Relaxed point defects in Th7Ge2Si11 (Pm)

Each is one defect in a periodic cell, named by the atoms that it adds and removes. Nearby atoms may have rearranged, and its site needn't be the most stable one. Unless it was free, the lattice is the bulk crystal's, which may come from another functional.

One interstitial He atom (Ge6HeSi33Th21), relaxed in r2SCAN with the lattice free:
61
Lattice="5.3796 0 9.3765 16.2288 0 9.3245 0 12.599 0" pbc="T T T"
Si 3.072 4.193 2.669
Si 3.054 8.388 2.683
Si 3.072 12.583 2.669
Si 3.884 4.192 4.892
Si 3.891 8.388 4.914
Si 3.884 12.585 4.892
Si 6.229 4.193 5.355
Si 6.242 8.388 5.358
Si 6.229 12.584 5.355
Th 8.529 2.089 5.758
Th 8.536 6.288 5.753
Th 8.536 10.489 5.753
Th 4.63 2.089 6.965
Th 4.654 6.281 7.025
Th 4.654 10.495 7.025
Si 6.888 4.192 7.66
Si 6.863 8.388 7.68
Si 6.888 12.585 7.66
Si 9.269 4.192 7.991
Si 9.257 8.388 7.988
Si 9.269 12.585 7.991
Th 11.588 2.089 8.418
Th 11.578 6.287 8.417
Th 11.578 10.489 8.417
Ge 14.137 4.194 8.882
Ge 14.2 8.388 8.902
Ge 14.137 12.583 8.882
He 5.392 2.089 9.349
Th 7.862 2.089 9.801
Th 7.802 6.281 9.791
Th 7.802 10.495 9.791
Si 10.016 4.192 10.245
Si 9.993 8.388 10.247
Si 10.016 12.585 10.245
Si 12.349 4.194 10.64
Si 12.345 8.388 10.625
Si 12.349 12.583 10.64
Th 14.557 2.089 11.228
Th 14.59 6.281 11.182
Ge 16.895 8.388 11.237
Th 14.59 10.496 11.182
Ge 16.914 4.196 11.316
Ge 16.914 12.581 11.316
Th 10.802 2.089 12.47
Th 10.799 6.291 12.473
Th 10.799 10.485 12.473
Si 13.116 4.192 12.895
Si 13.133 8.388 12.878
Si 13.116 12.585 12.895
Si 15.465 4.19 13.34
Si 15.485 8.388 13.32
Si 15.465 12.587 13.34
Th 17.764 2.089 13.79
Th 17.767 6.287 13.798
Th 17.767 10.489 13.798
Si 16.209 4.185 15.581
Si 16.209 8.388 15.576
Si 16.209 12.591 15.581
Si 18.535 4.192 16.007
Si 18.538 8.388 16.033
Si 18.535 12.584 16.007
